Relaxed structures: Y2S2Se

In Y2S2Se, one S atom in 14 was replaced by P, Cl or As. All runs used one cell of 35 atoms, in which the atoms and the lattice relaxed.

P substituting for S in Y2S2Se (Immm), 1 in 14, spin-polarized, relaxed in r2SCAN:
35
Lattice="-8.1001 -5.404 0 2.0252 -8.1062 6.3309 -2.0252 8.1062 6.3309" pbc="T T T"
Y -4.064 -5.393 2.03
Y -4.05 0 2.03
Y -0.009 0.009 2.025
S -0.018 -2.686 2.448
S -8.1 -2.702 2.5
S -4.058 -2.692 2.482
S -6.084 -5.373 3.846
S -2.062 -5.4 3.875
S -6.073 0 3.859
S -2.027 0 3.859
Y -6.073 -8.055 4.263
Y -6.076 -2.688 4.314
Y -2.019 -2.696 4.287
Y -2.024 2.688 4.314
Se -4.05 -8.138 6.318
Se 0 -8.074 6.318
Se -4.038 -2.71 6.334
Se 0.012 -2.726 6.318
Se -8.112 2.726 6.318
Se -4.063 2.71 6.334
Se -8.1 -2.702 6.396
Y -6.066 -8.115 8.356
Y -6.021 -2.703 8.393
Y -2.011 -2.713 8.361
Y -2.079 2.703 8.393
S -6.057 -5.42 8.779
S -2.017 -5.414 8.813
S -6.062 0.015 8.776
S -2.038 -0.015 8.776
S -4.013 -2.706 10.206
S 0.009 -2.733 10.177
P -8.1 -2.702 10.262
Y -4.056 -5.41 10.618
Y -0.002 -0.051 10.594
Y -4.05 0 10.609

P substituting for S in Y2S2Se (Immm), 1 in 14, spin-polarized, relaxed in PBEsol:
35
Lattice="-7.9947 -5.3542 0 1.999 -8.0318 6.2401 -1.999 8.0318 6.2401" pbc="T T T"
Y -4.008 -5.346 2.013
Y -3.997 0 2.01
Y -0.006 0.008 2.009
S -7.995 -2.677 2.442
S -4.005 -2.668 2.422
S -0.019 -2.662 2.387
S -2.03 -5.352 3.845
S -6.003 -5.327 3.816
S -5.994 0.002 3.828
S -2.001 -0.001 3.828
Y -5.994 -7.995 4.191
Y -5.995 -2.665 4.243
Y -1.993 -2.674 4.217
Y -2 2.666 4.243
Se -3.998 -8.086 6.226
Se 0.001 -7.977 6.226
Se -3.989 -2.684 6.245
Se 0.012 -2.719 6.228
Se -8.006 2.72 6.228
Se -4.006 2.684 6.245
Se -7.995 -2.677 6.292
Y -5.99 -8.04 8.249
Y -5.962 -2.678 8.282
Y -1.988 -2.686 8.253
Y -2.033 2.678 8.282
S -5.977 -5.37 8.627
S -5.983 0.014 8.623
S -2.012 -0.014 8.623
S -1.991 -5.364 8.662
P -7.995 -2.677 10.142
S -3.966 -2.68 10.085
S 0.007 -2.705 10.056
Y -3.997 0 10.444
Y -0.002 -0.037 10.431
Y -4.003 -5.357 10.457

Cl substituting for S in Y2S2Se (Immm), 1 in 14, relaxed in r2SCAN:
35
Lattice="-8.0529 -5.3815 0 2.0101 -8.0677 6.3716 -2.0101 8.0677 6.3716" pbc="T T T"
Y -4.029 -5.371 2.027
Y -4.026 -0.001 2.043
Y -0.002 0.005 2.034
S -8.052 -2.692 2.478
S -4.028 -2.69 2.478
S 0.05 -2.713 2.504
S -2.007 -5.389 3.87
S -6.042 -5.344 3.898
S -6.045 0.018 3.884
S -2.006 -0.021 3.884
Y -6.047 -2.655 4.339
Y -2.006 -2.706 4.323
Y -2.004 2.653 4.339
Y -6.042 -7.932 4.382
Se -4.028 -8.093 6.372
Se -0.003 -8.045 6.372
Se -8.052 -2.692 6.392
Se -4.007 -2.682 6.357
Se 0.009 -2.726 6.371
Se -8.06 2.724 6.371
Se -4.044 2.68 6.357
Y -5.967 -2.688 8.325
Y -2.084 2.686 8.325
Y -6.039 -8.075 8.406
Y -2.012 -2.7 8.399
S -2.013 -5.38 8.85
S -6.091 -5.357 8.875
S -6.08 -0.019 8.884
S -1.971 0.017 8.884
S -4.034 -2.681 10.242
Cl -8.052 -2.692 10.317
S 0.001 -2.726 10.27
Y -4.035 -5.364 10.695
Y -4.026 -0.001 10.702
Y 0.001 -0.139 10.754

Cl substituting for S in Y2S2Se (Immm), 1 in 14, relaxed in PBEsol:
35
Lattice="-7.9494 -5.3355 0 1.9833 -7.9972 6.2856 -1.9833 7.9972 6.2856" pbc="T T T"
Y -3.977 -5.325 2.01
Y -3.974 -0.002 2.024
Y -0.002 0.004 2.015
S -7.948 -2.669 2.423
S -3.976 -2.667 2.423
S 0.05 -2.688 2.447
S -1.98 -5.342 3.84
S -5.964 -5.298 3.869
S -5.967 0.018 3.855
S -1.98 -0.022 3.855
Y -5.964 -7.868 4.316
Y -1.979 -2.682 4.256
Y -5.967 -2.633 4.27
Y -1.98 2.63 4.27
Se -3.976 -8.032 6.288
Se -0.005 -7.966 6.288
Se -7.948 -2.669 6.303
Se -3.956 -2.659 6.27
Se 0.006 -2.711 6.286
Se -7.953 2.708 6.286
Se -3.992 2.655 6.27
Y -5.894 -2.665 8.225
Y -2.053 2.662 8.225
Y -5.962 -8.004 8.301
Y -1.987 -2.676 8.295
S -6.014 -5.312 8.733
S -1.988 -5.333 8.709
S -6.002 -0.018 8.742
S -1.945 0.015 8.742
S -3.984 -2.658 10.125
Cl -7.948 -2.669 10.188
S 0 -2.703 10.154
Y -3.985 -5.319 10.541
Y 0 -0.132 10.602
Y -3.974 -0.002 10.55

As substituting for S in Y2S2Se (Immm), 1 in 14, spin-polarized, relaxed in r2SCAN:
35
Lattice="-8.0551 -5.4114 0 2.0126 -8.1155 6.3801 -2.0126 8.1155 6.3801" pbc="T T T"
Y -8.053 -5.408 2.03
Y -4.008 -5.407 2.038
Y -4.027 0 2.041
S -8.055 -2.706 2.469
S -4.019 -2.702 2.485
S 0.009 -2.702 2.501
S -1.981 -5.409 3.872
S -6.034 -5.349 3.852
S -6.046 0.007 3.868
S -2.008 -0.008 3.868
Y -6.042 -8 4.349
Y -6.042 -2.676 4.308
Y -2.01 -2.707 4.318
Y -2.012 2.675 4.308
Se -0.012 -8.194 6.381
Se -4.017 -8.038 6.381
Se -8.055 -2.706 6.361
Se -4.047 -2.705 6.373
Se -0.022 -2.628 6.382
Se -8.032 2.627 6.382
Se -4.008 2.704 6.373
Y -6.044 -8.12 8.41
Y -6.066 -2.705 8.408
Y -2.034 -2.709 8.418
Y -1.988 2.704 8.408
S -6.051 -5.415 8.881
S -2.023 -5.415 8.865
S -6.044 0.007 8.882
S -2.01 -0.008 8.882
S -0.007 -2.768 10.232
S -4.06 -2.707 10.252
As -8.055 -2.706 10.6
Y -4.032 -5.409 10.698
Y 0 -0.117 10.729
Y -4.027 0 10.7

As substituting for S in Y2S2Se (Immm), 1 in 14, spin-polarized, relaxed in PBEsol:
35
Lattice="-7.9516 -5.3642 0 1.9868 -8.0448 6.2852 -1.9868 8.0448 6.2852" pbc="T T T"
Y -7.95 -5.359 2.01
Y -3.958 -5.357 2.017
Y -3.975 0 2.02
S -7.951 -2.683 2.411
S -3.969 -2.676 2.424
S 0.002 -2.676 2.434
S -1.962 -5.362 3.842
S -5.957 -5.301 3.818
S -5.968 0.009 3.835
S -1.983 -0.01 3.835
Y -5.967 -2.651 4.241
Y -1.988 -2.684 4.245
Y -1.984 2.65 4.241
Y -5.965 -7.935 4.264
Se -0.009 -8.098 6.28
Se -3.968 -7.992 6.28
Se -7.951 -2.683 6.27
Se -3.997 -2.683 6.282
Se -0.018 -2.623 6.283
Se -7.932 2.622 6.283
Se -3.954 2.682 6.282
Y -5.966 -8.051 8.295
Y -5.992 -2.682 8.307
Y -2.006 -2.688 8.302
Y -1.959 2.681 8.307
S -5.967 -5.37 8.719
S -1.995 -5.369 8.709
S -5.965 0.009 8.718
S -1.986 -0.01 8.718
S -4.002 -2.683 10.127
S -0.007 -2.744 10.104
Y -3.976 -5.362 10.53
As -7.951 -2.683 10.474
Y 0.001 -0.111 10.549
Y -3.975 0 10.526
